Relaxed point defects in SbBr3 (Pnma)

Each is one defect in a periodic cell, named by the atoms that it adds and removes. Nearby atoms may have rearranged, and its site needn't be the most stable one. Unless it was free, the lattice is the bulk crystal's, which may come from another functional.

One interstitial H atom (Br36HSb12, atomic moments summing to 0.5 μB), loosely relaxed in r2SCAN+rVV10:
49
Lattice="-8.123 0 -6.6979 0 -9.7704 -6.6979 -8.123 -9.7704 6.6979" pbc="T T T"
Br -10.755 -14.206 -9.159
Br -10.569 -10.655 -8.957
Br -8.435 -7.335 -8.928
H -3.462 -9.341 -8.321
Br -4.494 -7.358 -7.909
Br -6.624 -10.455 -7.697
Br -6.466 -4.243 -7.605
Sb -8.23 -2.536 -6.912
Sb -8.244 -12.253 -6.827
Sb -7.875 -7.314 -6.459
Br -9.593 -15.205 -5.809
Br -9.511 -5.459 -5.792
Br -11.66 -12.068 -5.666
Br -9.565 -9.077 -5.724
Br -1.438 -8.9 -5.671
Br -3.431 -12.248 -5.627
Br -13.557 -18.675 -4.528
Br -7.655 -2.155 -4.456
Br -7.582 -12.145 -4.381
Br -13.842 -15.034 -4.26
Br -5.32 -9.199 -4.307
Br -5.729 -5.257 -4.268
Sb -12.058 -16.772 -3.732
Sb -12.11 -7.203 -3.53
Sb -4.693 -3.085 -3.387
Sb -3.526 -7.616 -3.337
Sb -4.192 -12.258 -3.212
Sb -12.386 -12.084 -3.233
Br -10.76 -13.948 -2.493
Br -2.618 -4.284 -2.453
Br -10.735 -10.325 -2.376
Br -8.73 -16.997 -2.328
Br -8.669 -7.339 -2.309
Br -2.704 -0.71 -2.173
Br -14.902 -10.383 -1.076
Br -12.814 -7.319 -1.092
Br -6.729 -10.331 -0.955
Br -4.59 -7.378 -1
Br -6.693 -13.922 -0.944
Br -6.582 -4.307 -0.862
Sb -8.375 -12.138 -0.148
Sb -8.028 -16.808 0.105
Sb -7.99 -7.33 0.134
Br -9.732 -15.05 0.841
Br -9.706 -9.044 1.004
Br -11.796 -12.135 1.076
Br -7.702 -12.067 2.3
Br -5.603 -9.066 2.387
Br -5.692 -5.446 2.432

One interstitial B atom (BBr36Sb12, charge +3), loosely relaxed in r2SCAN+rVV10:
49
Lattice="-8.123 0 -6.6979 0 -9.7704 -6.6979 -8.123 -9.7704 6.6979" pbc="T T T"
Br -5.666 -9.226 -10.956
Br -10.692 -10.274 -9.137
Br -10.716 -13.922 -9.043
Br -8.516 -7.342 -8.953
Br -4.531 -7.362 -7.752
Br -6.588 -10.555 -7.653
Br -6.624 -4.235 -7.637
Sb -8.325 -12.166 -6.748
Sb -8.466 -2.731 -6.721
Sb -7.925 -7.278 -6.505
Br -1.579 -9.163 -5.823
Br -9.619 -5.414 -5.794
Br -9.673 -15.363 -5.693
Br -11.646 -12.047 -5.665
Br -9.561 -9.069 -5.704
Br -3.59 -12.232 -5.616
Br -13.827 -14.949 -4.464
Br -5.48 -9.061 -4.373
Br -7.663 -12.149 -4.318
Br -7.657 -2.471 -4.342
Br -5.39 -5.505 -4.239
Br -5.776 -15.149 -4.04
Sb -12.169 -7.173 -3.457
Sb -4.454 -3.059 -3.458
Sb -3.683 -7.576 -3.354
Sb -11.718 -17.908 -3.261
Sb -12.333 -12.219 -3.245
Sb -4.244 -12.169 -3.177
Br -2.468 -4.292 -2.453
Br -10.753 -14.013 -2.44
Br -10.661 -10.304 -2.413
Br -8.627 -7.154 -2.356
Br -2.73 -0.684 -2.44
Br -8.655 -17.023 -2.329
Br -6.702 -10.185 -1.095
Br -14.966 -10.464 -1.027
Br -12.673 -7.365 -0.976
Br -4.506 -7.343 -0.98
Br -6.776 -13.881 -0.752
Br -6.641 -4.363 -0.763
Sb -8.805 -11.368 -0.372
Sb -7.669 -17.753 -0.1
Sb -7.751 -6.889 -0.009
Br -11.715 -12.405 0.897
Br -9.478 -9.211 0.932
B -7.223 -14.171 1.183
Br -8.891 -15.347 1.256
Br -7.696 -12.337 2.072
Br -5.618 -9.025 2.428

One interstitial B atom (BBr36Sb12, charge +1), loosely relaxed in r2SCAN+rVV10:
49
Lattice="-8.123 0 -6.6979 0 -9.7704 -6.6979 -8.123 -9.7704 6.6979" pbc="T T T"
Br -5.484 -9.356 -10.921
Br -10.82 -13.701 -9.054
Br -8.368 -7.441 -9.06
Br -6.714 -10.555 -7.648
Br -7.075 -4.346 -7.591
Br -4.874 -7.256 -7.157
Sb -7.442 -6.844 -6.792
Sb -8.572 -1.963 -6.671
Sb -8.829 -11.49 -6.576
Br -9.894 -15.483 -5.943
Br -1.293 -9.171 -5.905
Br -10.394 -5.764 -5.797
Br -3.624 -11.964 -5.72
Br -9.54 -9.197 -5.694
Br -11.807 -12.31 -5.437
Br -7.839 -12.212 -4.342
Br -7.764 -2.375 -4.317
Br -13.582 -15.45 -4.159
Br -5.986 -9.191 -4.23
Br -5.978 -5.398 -4.188
Sb -4.316 -7.308 -3.869
Sb -11.783 -6.674 -3.786
Sb -11.863 -17.31 -3.676
Sb -4.355 -11.954 -3.276
Sb -4.146 -2.552 -3.23
Sb -12.205 -12.6 -2.931
Br -2.722 -10.113 -2.526
Br -2.62 -4.458 -2.473
Br -2.433 -0.797 -2.463
Br -8.202 -17.215 -2.35
Br -10.416 -14.338 -2.423
Br -8.621 -7.413 -2.44
Br -10.71 -10.696 -2.178
Br -4.778 -7.357 -1.28
Br -14.632 -10.592 -0.963
Br -7.034 -4.318 -0.969
Br -6.391 -14.267 -0.79
Br -6.65 -10.613 -0.828
Br -12.268 -7.686 -0.608
Sb -7.475 -6.743 -0.293
Sb -8.185 -12.515 -0.069
Sb -7.575 -17.026 0.085
Br -9.426 -15.464 0.921
B -10.952 -7.521 0.907
Br -11.585 -12.45 1.033
Br -9.549 -8.992 0.966
Br -4.98 -8.673 2.01
Br -7.563 -12.304 2.372
Br -5.649 -5.159 2.355

One interstitial Cu atom (Br36CuSb12, charge +1), loosely relaxed in r2SCAN+rVV10:
49
Lattice="-8.123 0 -6.6979 0 -9.7704 -6.6979 -8.123 -9.7704 6.6979" pbc="T T T"
Br -5.744 -9.177 -10.958
Br -10.742 -14.01 -9.06
Br -10.687 -10.381 -9.121
Br -8.629 -7.301 -8.985
Br -4.567 -7.314 -7.785
Br -6.614 -4.258 -7.657
Br -6.582 -10.414 -7.616
Sb -8.251 -12.19 -6.848
Sb -8.348 -2.579 -6.798
Sb -7.982 -7.312 -6.534
Br -1.683 -9.37 -5.891
Br -9.634 -9.092 -5.754
Br -9.614 -5.47 -5.764
Br -9.648 -15.313 -5.709
Br -3.595 -12.308 -5.637
Br -11.602 -12.176 -5.575
Br -7.613 -12.199 -4.395
Br -7.603 -2.519 -4.378
Br -13.491 -15.226 -4.33
Br -5.579 -9.144 -4.275
Br -5.47 -5.529 -4.311
Sb -12.051 -17.335 -3.511
Sb -3.891 -7.396 -3.481
Sb -12.098 -7.231 -3.428
Sb -4.217 -2.565 -3.303
Sb -4.226 -12.188 -3.183
Sb -12.198 -12.166 -3.114
Br -2.464 -4.23 -2.484
Br -2.681 -0.616 -2.539
Br -8.701 -17.147 -2.353
Br -10.582 -10.303 -2.403
Br -10.55 -13.94 -2.317
Br -8.646 -7.231 -2.304
Br -6.774 -13.815 -1.024
Br -14.866 -10.441 -0.963
Br -12.797 -7.259 -0.978
Br -4.543 -7.256 -1.035
Br -6.5 -10.217 -0.89
Br -6.637 -4.273 -0.921
Sb -8.345 -11.804 -0.197
Sb -7.957 -17.567 0.033
Sb -7.924 -7.219 0.123
Br -9.529 -9.147 0.917
Br -9.446 -15.566 1.045
Br -11.61 -12.293 0.961
Cu -7.379 -14.364 1.288
Br -7.616 -12.139 2.308
Br -5.531 -9.102 2.467
Br -5.674 -5.486 2.495

One interstitial Cu atom (Br36CuSb12, charge +3), loosely relaxed in r2SCAN+rVV10:
49
Lattice="-8.123 0 -6.6979 0 -9.7704 -6.6979 -8.123 -9.7704 6.6979" pbc="T T T"
Br -10.763 -14.017 -9.108
Br -10.677 -10.368 -9.039
Br -8.595 -7.414 -8.945
Br -4.543 -7.409 -7.861
Br -6.537 -10.551 -7.639
Br -6.583 -4.267 -7.525
Sb -8.388 -12.048 -6.762
Sb -8.254 -2.453 -6.737
Sb -7.926 -7.32 -6.499
Br -9.885 -15.221 -5.841
Br -9.514 -9.218 -5.688
Br -1.605 -9.175 -5.715
Br -9.595 -5.563 -5.697
Br -3.503 -12.227 -5.633
Br -11.754 -12.045 -5.437
Br -12.929 -18.545 -4.837
Br -7.637 -12.244 -4.362
Br -5.529 -9.134 -4.318
Br -7.481 -2.327 -4.335
Br -13.613 -15.044 -4.174
Br -5.559 -5.514 -4.205
Sb -12.139 -7.365 -3.802
Sb -3.957 -7.337 -3.417
Sb -11.593 -16.541 -3.328
Sb -12.752 -12.479 -3.175
Sb -4.187 -12.148 -3.186
Sb -4.092 -2.647 -3.081
Br -2.405 -4.4 -2.358
Br -8.681 -17.141 -2.26
Br -10.725 -13.961 -2.32
Br -8.719 -7.347 -2.333
Br -2.57 -0.757 -2.321
Br -10.984 -10.303 -2.05
Br -12.79 -7.286 -1.228
Br -14.82 -10.394 -0.982
Br -6.632 -10.436 -1.011
Br -4.734 -7.364 -0.968
Br -6.602 -14.072 -0.931
Br -6.903 -4.382 -0.915
Sb -8.188 -12.234 -0.171
Cu -11.626 -9.115 -0.079
Sb -7.921 -6.88 -0.009
Sb -8.126 -17.134 0.254
Br -9.717 -15.294 0.959
Br -9.492 -9.132 1.006
Br -11.63 -12.297 1.139
Br -7.574 -12.188 2.342
Br -5.731 -9.113 2.315
Br -5.664 -5.503 2.372

One interstitial Cu atom (Br36CuSb12, charge -1), relaxed in r2SCAN+rVV10:
49
Lattice="-8.123 0 -6.6979 0 -9.7704 -6.6979 -8.123 -9.7704 6.6979" pbc="T T T"
Br -5.87 -9.159 -10.903
Br -10.647 -14.128 -9.101
Br -10.716 -10.487 -9.018
Br -8.8 -7.339 -8.955
Br -6.813 -10.635 -7.692
Br -6.688 -4.256 -7.698
Br -4.35 -7.327 -7.022
Sb -8.293 -2.425 -6.922
Sb -8.329 -12.552 -6.769
Sb -8.071 -7.34 -6.538
Br -9.286 -15.324 -5.8
Br -9.712 -5.509 -5.804
Br -11.618 -12.269 -5.655
Br -9.685 -9.139 -5.7
Br -3.528 -12.229 -5.591
Br -1.386 -9.137 -5.639
Br -7.683 -2.47 -4.454
Sb -4.117 -7.343 -4.448
Br -13.873 -15.134 -4.343
Br -7.625 -12.316 -4.339
Br -5.79 -9.279 -4.299
Br -5.822 -5.446 -4.283
Sb -12.24 -17.066 -3.645
Sb -12.006 -7.343 -3.509
Sb -4.28 -2.215 -3.253
Sb -12.362 -12.349 -3.221
Sb -4.18 -12.284 -3.134
Br -2.639 -0.428 -2.469
Br -10.733 -14.109 -2.397
Br -10.756 -10.466 -2.405
Br -8.431 -7.35 -2.411
Br -2.73 -4.08 -2.401
Br -8.703 -17.039 -2.191
Br -4.648 -7.356 -1.158
Br -6.77 -13.873 -0.952
Br -14.752 -10.408 -0.991
Br -6.438 -10.337 -0.91
Br -12.542 -7.349 -0.93
Br -6.439 -4.403 -0.859
Sb -7.195 -7.298 -0.192
Sb -8.322 -11.925 -0.107
Sb -7.95 -17.015 0.232
Br -9.271 -9.144 0.845
Cu -10.988 -7.377 0.947
Br -11.673 -12.114 1.008
Br -9.558 -15.222 1.11
Br -7.634 -12.122 2.33
Br -5.568 -9.113 2.437
Br -5.581 -5.549 2.524

One interstitial Cu atom (Br36CuSb12, atomic moments summing to 0.5 μB), loosely relaxed in r2SCAN+rVV10:
49
Lattice="-8.123 0 -6.6979 0 -9.7704 -6.6979 -8.123 -9.7704 6.6979" pbc="T T T"
Br -10.742 -14.022 -9.123
Br -10.754 -10.407 -9.101
Br -8.632 -7.349 -9
Br -6.629 -10.399 -7.669
Br -4.574 -7.393 -7.721
Br -6.46 -4.274 -7.55
Sb -8.269 -12.217 -6.952
Sb -8.152 -2.495 -6.844
Sb -7.976 -7.383 -6.549
Br -9.657 -9.158 -5.78
Br -9.56 -5.523 -5.76
Br -9.677 -15.244 -5.715
Br -3.484 -12.22 -5.694
Br -1.478 -9.165 -5.71
Br -11.86 -12.194 -5.537
Br -7.696 -12.223 -4.467
Br -7.566 -2.486 -4.372
Br -13.573 -18.994 -4.257
Br -13.696 -15.393 -4.279
Br -5.561 -9.135 -4.349
Br -5.505 -5.516 -4.292
Sb -12.004 -17.128 -3.471
Sb -12.005 -7.33 -3.462
Sb -3.909 -7.347 -3.507
Sb -4.231 -12.212 -3.276
Sb -4.077 -2.432 -3.162
Sb -12.651 -11.989 -3.054
Br -2.465 -4.27 -2.399
Br -2.418 -0.656 -2.363
Br -10.962 -13.947 -2.308
Br -10.686 -10.27 -2.332
Br -8.655 -7.247 -2.255
Br -8.632 -17.086 -2.242
Br -6.576 -14.119 -1.062
Sb -8.491 -12.232 -1.146
Br -6.606 -10.328 -1.085
Br -4.594 -7.302 -1.058
Br -12.711 -7.314 -1.032
Br -6.615 -4.253 -0.951
Br -14.626 -10.403 -0.808
Sb -7.991 -17.094 0.223
Sb -8.019 -7.274 0.211
Cu -6.235 -12.213 0.454
Br -9.579 -15.253 0.95
Br -9.542 -9.145 1.002
Br -11.525 -12.222 1.104
Br -5.54 -5.569 2.35
Br -5.541 -9.177 2.489
Br -7.293 -12.28 2.58

One interstitial Cu atom (Br36CuSb12, charge +2, atomic moments summing to 0.9 μB), loosely relaxed in r2SCAN+rVV10:
49
Lattice="-8.123 0 -6.6979 0 -9.7704 -6.6979 -8.123 -9.7704 6.6979" pbc="T T T"
Br -10.728 -14.023 -9.153
Br -10.712 -10.386 -9.053
Br -8.595 -7.39 -8.96
Br -4.569 -7.481 -7.845
Br -6.634 -10.521 -7.712
Br -6.498 -4.297 -7.52
Sb -8.342 -12.233 -6.87
Sb -8.212 -2.524 -6.786
Sb -7.963 -7.295 -6.506
Br -9.828 -15.216 -5.869
Br -1.458 -9.174 -5.762
Br -9.592 -5.426 -5.808
Br -3.486 -12.173 -5.67
Br -9.627 -9.061 -5.66
Br -11.703 -12.07 -5.494
Br -13.241 -18.746 -4.691
Br -7.675 -12.181 -4.425
Br -7.496 -2.341 -4.382
Br -5.57 -9.158 -4.347
Br -5.523 -5.518 -4.258
Br -13.662 -15.159 -4.22
Sb -12.074 -7.168 -3.673
Sb -3.933 -7.386 -3.467
Sb -11.72 -16.736 -3.414
Sb -12.646 -12.55 -3.206
Sb -4.215 -12.17 -3.235
Sb -4.166 -2.622 -3.078
Br -2.423 -4.371 -2.527
Br -8.667 -17.201 -2.35
Br -10.713 -14.136 -2.388
Br -8.751 -7.406 -2.314
Br -2.607 -0.773 -2.316
Br -11.033 -10.517 -2.031
Br -12.657 -7.396 -1.085
Br -14.707 -10.441 -1.03
Br -6.687 -10.429 -0.967
Br -4.687 -7.384 -1.037
Br -6.741 -4.381 -0.902
Br -6.53 -14.071 -0.847
Sb -8.199 -12.287 -0.126
Cu -12.013 -9.686 0.029
Sb -8.02 -17.105 0.125
Sb -8.036 -7.115 0.073
Br -9.667 -15.317 0.888
Br -11.7 -12.138 1.042
Br -9.635 -9.08 1.033
Br -5.529 -9.009 2.287
Br -7.566 -12.125 2.353
Br -5.694 -5.41 2.497

One interstitial Cu atom (Br36CuSb12, charge -2, atomic moments summing to 0.5 μB), loosely relaxed in r2SCAN+rVV10:
49
Lattice="-8.123 0 -6.6979 0 -9.7704 -6.6979 -8.123 -9.7704 6.6979" pbc="T T T"
Br -10.938 -13.994 -9.142
Br -10.991 -10.416 -9.099
Br -8.767 -7.341 -9.012
Br -6.656 -10.216 -7.871
Br -4.511 -7.4 -7.669
Br -6.669 -4.385 -7.566
Sb -8.171 -12.159 -7.023
Sb -8.201 -2.489 -6.729
Sb -8.015 -7.449 -6.591
Br -9.632 -15.096 -5.862
Br -9.682 -9.212 -5.776
Br -9.624 -5.586 -5.719
Br -11.951 -12.238 -5.604
Br -3.721 -12.146 -5.611
Br -1.144 -9.279 -5.584
Br -13.243 -18.927 -4.359
Br -5.322 -5.59 -4.436
Br -5.84 -9.186 -4.313
Br -7.481 -2.63 -4.309
Br -13.623 -15.398 -4.172
Br -7.939 -12.251 -4.169
Sb -3.943 -7.601 -3.627
Sb -12.047 -6.998 -3.581
Sb -11.781 -16.961 -3.365
Sb -4.565 -12.216 -3.203
Sb -13.007 -11.94 -3.167
Sb -4.001 -2.293 -3.111
Br -8.712 -7.217 -2.353
Br -10.655 -14.229 -2.283
Br -8.423 -17.28 -2.156
Br -10.654 -10.486 -2.205
Br -2.507 -4.179 -2.217
Br -2.318 -0.576 -2.225
Sb -8.763 -12.361 -1.416
Br -4.564 -7.298 -1.186
Br -12.63 -7.468 -1.147
Br -6.512 -4.221 -1.121
Br -6.718 -10.335 -0.974
Br -6.619 -14.341 -0.83
Br -14.504 -10.568 -0.775
Sb -7.948 -7.112 0.082
Sb -7.755 -17.014 0.287
Cu -6.226 -12.272 0.307
Br -9.559 -15.446 1.125
Br -9.43 -8.926 1.092
Br -11.142 -12.202 1.245
Br -5.427 -8.829 2.111
Br -5.77 -5.317 2.446
Br -7.376 -12.214 2.529

One interstitial Cu atom (Br36CuSb12, charge -3), relaxed in r2SCAN+rVV10:
49
Lattice="-8.123 0 -6.6979 0 -9.7704 -6.6979 -8.123 -9.7704 6.6979" pbc="T T T"
Br -5.625 -9.705 -11.104
Br -8.252 -7.307 -9.201
Br -10.943 -13.752 -8.967
Br -10.681 -10.145 -8.958
Br -4.64 -7.091 -7.706
Br -6.735 -4.269 -7.58
Br -6.429 -10.086 -7.513
Sb -7.14 -7.514 -6.901
Sb -8.339 -11.969 -6.669
Sb -8.862 -3.09 -6.689
Br -9.5 -14.359 -5.867
Br -9.614 -5.51 -5.854
Br -9.393 -9.019 -5.792
Br -1.89 -9.173 -5.681
Br -3.738 -12.108 -5.501
Br -11.701 -11.811 -5.532
Sb -11.145 -17.38 -4.57
Br -12.904 -15.22 -4.576
Br -7.493 -11.928 -4.276
Br -8.05 -2.601 -4.315
Br -5.542 -8.985 -4.162
Br -5.904 -5.481 -4.155
Sb -12.014 -7.749 -3.831
Sb -4.65 -2.241 -3.474
Sb -3.976 -6.955 -3.344
Sb -12.249 -12.575 -3.164
Sb -4.32 -11.842 -3.019
Br -2.862 -4.397 -2.454
Br -10.293 -14.005 -2.366
Br -9.299 -7.139 -2.312
Br -10.923 -10.449 -2.236
Br -8.622 -17.179 -2.091
Br -2.938 -0.881 -2.145
Br -12.85 -7.429 -1.316
Br -6.505 -14.051 -1.125
Br -4.832 -7.232 -0.975
Br -15.361 -10.527 -0.914
Br -6.848 -10.469 -0.92
Br -6.543 -3.798 -0.914
Cu -10.637 -7.411 -0.407
Sb -8.202 -12.481 -0.027
Sb -7.931 -17.717 0.292
Br -9.255 -15.457 1.048
Br -11.689 -12.498 0.96
Sb -8.596 -7.17 1.08
Br -9.33 -9.845 1.618
Br -5.297 -5.676 2.217
Br -7.28 -12.625 2.353
Br -5.884 -9.284 2.442

One interstitial Al atom (AlBr36Sb12, charge +3), loosely relaxed in r2SCAN+rVV10:
49
Lattice="-8.123 0 -6.6979 0 -9.7704 -6.6979 -8.123 -9.7704 6.6979" pbc="T T T"
Br -5.696 -9.302 -10.94
Br -10.679 -10.277 -9.173
Br -10.806 -13.908 -9.011
Br -8.515 -7.349 -9.009
Br -4.488 -7.398 -7.764
Br -6.563 -10.472 -7.598
Br -6.625 -4.327 -7.592
Sb -8.353 -12.056 -6.737
Sb -8.491 -2.852 -6.663
Sb -7.901 -7.344 -6.568
Br -1.655 -9.338 -5.875
Br -9.6 -9.104 -5.796
Br -9.617 -5.498 -5.807
Br -9.676 -15.253 -5.722
Br -3.624 -12.312 -5.646
Br -11.639 -12.084 -5.596
Br -13.589 -15.091 -4.303
Br -7.653 -12.112 -4.325
Br -5.519 -9.056 -4.308
Br -7.68 -2.583 -4.285
Br -5.374 -5.506 -4.245
Sb -4.415 -2.995 -3.457
Sb -3.711 -7.526 -3.373
Sb -12.189 -7.169 -3.416
Sb -11.743 -17.931 -3.306
Sb -4.264 -12.118 -3.2
Sb -12.198 -12.195 -3.138
Br -2.443 -4.272 -2.464
Br -2.721 -0.725 -2.51
Br -8.65 -17.175 -2.358
Br -10.548 -13.931 -2.356
Br -10.562 -10.222 -2.44
Br -8.645 -7.045 -2.392
Br -6.792 -13.755 -0.982
Br -14.962 -10.577 -0.984
Br -6.685 -10.076 -1.037
Br -4.48 -7.288 -0.979
Br -12.784 -7.288 -0.947
Br -6.671 -4.267 -0.809
Sb -8.778 -11.26 -0.332
Sb -7.737 -17.915 -0.103
Sb -7.755 -6.774 -0.05
Br -11.678 -12.43 0.887
Br -9.534 -9.073 0.875
Br -9.124 -15.517 1.176
Al -7.224 -14.206 1.237
Br -7.749 -12.127 2.221
Br -5.554 -9.081 2.481
Br -5.776 -5.419 2.552

One interstitial Al atom (AlBr36Sb12, charge +1), loosely relaxed in r2SCAN+rVV10:
49
Lattice="-8.123 0 -6.6979 0 -9.7704 -6.6979 -8.123 -9.7704 6.6979" pbc="T T T"
Br -5.765 -9.32 -11.08
Br -10.675 -13.935 -9.053
Br -10.744 -10.297 -9.082
Br -8.586 -7.419 -8.979
Br -6.64 -10.489 -7.626
Br -7.069 -4.381 -7.595
Br -4.582 -7.26 -6.905
Sb -8.589 -2.086 -6.772
Sb -7.795 -6.829 -6.676
Sb -8.663 -11.579 -6.535
Br -9.626 -15.278 -5.83
Br -1.377 -9.211 -5.848
Br -10.054 -5.697 -5.827
Br -3.586 -12.093 -5.623
Br -9.466 -9.235 -5.641
Br -11.727 -12.3 -5.527
Br -7.822 -2.428 -4.399
Br -7.684 -12.272 -4.291
Sb -4.258 -7.287 -4.303
Br -13.842 -15.335 -4.246
Br -5.896 -9.218 -4.201
Br -5.973 -5.384 -4.206
Sb -11.711 -7.103 -3.697
Sb -12.306 -17.264 -3.501
Sb -4.251 -2.518 -3.259
Sb -4.211 -12.137 -3.139
Sb -12.278 -12.455 -3.043
Br -2.634 -4.31 -2.464
Br -2.675 -0.641 -2.458
Br -8.529 -17.159 -2.368
Br -10.661 -14.294 -2.381
Br -8.468 -7.339 -2.352
Br -10.694 -10.612 -2.27
Br -4.693 -7.333 -1.247
Br -14.728 -10.563 -1.039
Br -6.529 -14.176 -0.9
Br -6.499 -10.548 -0.88
Br -12.448 -7.466 -0.932
Br -6.734 -4.261 -0.9
Sb -7.083 -6.741 -0.299
Sb -8.171 -12.317 -0.138
Sb -7.805 -17.055 0.049
Br -9.388 -9.178 0.91
Al -10.891 -7.443 0.903
Br -9.481 -15.385 0.989
Br -11.679 -12.356 1.005
Br -5.129 -8.942 2.197
Br -7.56 -12.227 2.321
Br -5.434 -5.418 2.466

One interstitial Al atom (AlBr36Sb12, charge -1), loosely relaxed in r2SCAN+rVV10:
49
Lattice="-8.123 0 -6.6979 0 -9.7704 -6.6979 -8.123 -9.7704 6.6979" pbc="T T T"
Br -10.507 -10.316 -9.325
Br -10.704 -13.941 -9.055
Br -8.72 -7.159 -8.9
Br -6.688 -10.069 -7.68
Br -6.523 -4.36 -7.529
Sb -8.557 -11.673 -6.898
Sb -8.191 -2.509 -6.891
Br -4.267 -7.239 -6.789
Sb -7.949 -7.289 -6.49
Br -1.259 -9.267 -5.804
Br -9.739 -8.996 -5.776
Br -3.566 -12.208 -5.656
Br -9.26 -15.602 -5.612
Br -11.708 -12.391 -5.644
Br -9.49 -5.437 -5.583
Br -13.7 -19.136 -4.381
Br -8.016 -11.844 -4.432
Br -7.574 -2.433 -4.434
Br -5.838 -9.254 -4.281
Sb -4.106 -7.38 -4.222
Br -13.811 -15.432 -4.091
Br -5.834 -5.514 -3.974
Br -6.039 -14.532 -3.837
Sb -12.175 -17.298 -3.385
Sb -12.375 -12.529 -3.177
Sb -4.162 -12.137 -3.166
Sb -4.268 -2.513 -3.101
Br -10.631 -14.24 -2.386
Br -11.014 -10.541 -2.42
Br -8.514 -17.142 -2.262
Br -2.601 -0.706 -2.344
Br -2.718 -4.355 -2.214
Br -8.372 -7.278 -2.147
Br -4.676 -8.096 -1.228
Br -6.884 -10.831 -1.129
Br -14.631 -10.534 -1.091
Br -6.952 -3.814 -0.973
Br -12.332 -7.216 -0.882
Br -6.469 -14.264 -0.573
Sb -8.341 -12.61 -0.015
Sb -7.088 -7.668 0.03
Sb -7.705 -17.227 0.142
Sb -4.955 -5.896 0.806
Br -9.829 -9.521 0.873
Al -10.937 -7.493 0.93
Br -9.33 -15.459 1.176
Br -11.693 -12.616 1.177
Br -4.804 -8.019 2.29
Br -7.588 -12.135 2.381

One interstitial Al atom (AlBr36Sb12, charge -2, atomic moments summing to 0.5 μB), loosely relaxed in r2SCAN+rVV10:
49
Lattice="-8.123 0 -6.6979 0 -9.7704 -6.6979 -8.123 -9.7704 6.6979" pbc="T T T"
Br -10.282 -14.011 -9.175
Br -10.568 -10.312 -9.182
Br -8.645 -7.266 -9.085
Br -4.587 -7.249 -7.918
Br -6.681 -10.414 -7.775
Br -6.48 -4.34 -7.477
Sb -8.209 -2.423 -7.193
Sb -8.261 -12.258 -6.887
Sb -7.934 -7.266 -6.643
Br -11.784 -12.243 -6.236
Br -9.51 -15.334 -5.771
Br -9.53 -9.086 -5.79
Br -1.464 -9.051 -5.782
Br -9.574 -5.483 -5.832
Br -3.492 -12.188 -5.498
Al -13.682 -11.888 -4.827
Br -7.572 -2.353 -4.594
Br -7.533 -12.187 -4.473
Br -5.465 -9.087 -4.487
Br -13.654 -18.719 -4.424
Br -13.968 -15.131 -4.387
Br -5.708 -5.519 -4.231
Sb -12.119 -16.766 -3.692
Sb -11.757 -7.353 -3.55
Sb -3.947 -7.255 -3.524
Sb -4.456 -2.567 -3.129
Sb -3.986 -12.314 -2.984
Br -10.778 -14.094 -2.756
Br -10.669 -10.388 -2.83
Br -8.803 -17.211 -2.407
Sb -12.485 -12.153 -2.33
Br -8.536 -7.372 -2.262
Br -2.857 -4.42 -2.282
Br -2.98 -0.75 -2.072
Br -6.735 -10.489 -1.456
Br -6.706 -14.231 -1.244
Br -4.633 -7.482 -1.087
Br -12.597 -7.424 -1.136
Br -14.677 -10.244 -0.89
Br -6.554 -4.269 -0.899
Sb -8.018 -16.99 0.013
Sb -7.691 -12.275 0.176
Sb -7.921 -7.474 0.209
Br -9.66 -15.219 0.866
Br -9.654 -9.202 0.915
Br -11.635 -12.196 1.223
Br -5.922 -9.509 2.036
Br -5.315 -5.534 2.382
Br -8.125 -12.298 3.347

One interstitial Al atom (AlBr36Sb12, atomic moments summing to 0.5 μB), loosely relaxed in r2SCAN+rVV10:
49
Lattice="-8.123 0 -6.6979 0 -9.7704 -6.6979 -8.123 -9.7704 6.6979" pbc="T T T"
Br -10.503 -13.954 -9.154
Br -10.474 -10.359 -9.211
Br -8.484 -7.501 -9.001
Br -4.461 -7.52 -7.774
Br -6.477 -10.541 -7.656
Br -6.461 -4.809 -7.369
Sb -8.247 -12.197 -6.777
Sb -8.25 -3.084 -6.708
Sb -7.743 -7.526 -6.588
Br -11.669 -12.125 -5.85
Br -9.455 -9.347 -5.815
Br -1.272 -8.817 -5.787
Br -9.683 -15.191 -5.746
Br -9.493 -5.801 -5.679
Br -3.416 -12.183 -5.642
Br -13.766 -18.73 -4.485
Br -14.181 -14.869 -4.267
Br -7.56 -12.231 -4.339
Br -7.51 -2.619 -4.324
Br -5.459 -9.217 -4.205
Br -5.411 -5.631 -4.123
Sb -11.768 -17.409 -3.5
Sb -12.05 -7.289 -3.502
Sb -12.511 -12.053 -3.43
Sb -3.764 -7.459 -3.367
Sb -4.041 -12.165 -3.198
Sb -4.149 -2.757 -2.943
Br -8.711 -16.627 -2.473
Br -10.851 -10.24 -2.528
Br -10.999 -13.829 -2.429
Br -2.367 -4.528 -2.374
Br -8.636 -7.172 -2.331
Br -2.605 -0.941 -2.035
Br -14.771 -11.15 -1.082
Br -6.833 -13.606 -0.967
Br -12.525 -6.951 -1.023
Br -6.786 -10.127 -0.891
Br -4.49 -7.455 -0.917
Br -6.635 -4.373 -0.812
Sb -7.385 -17.701 -0.457
Sb -8.678 -11.655 -0.034
Sb -7.983 -7.145 0.111
Al -7.467 -15.27 0.651
Br -9.81 -9.004 0.746
Br -9.676 -14.715 0.898
Br -11.819 -12.052 1.298
Br -7.896 -11.71 2.347
Br -5.458 -5.379 2.426
Br -5.799 -8.94 2.648
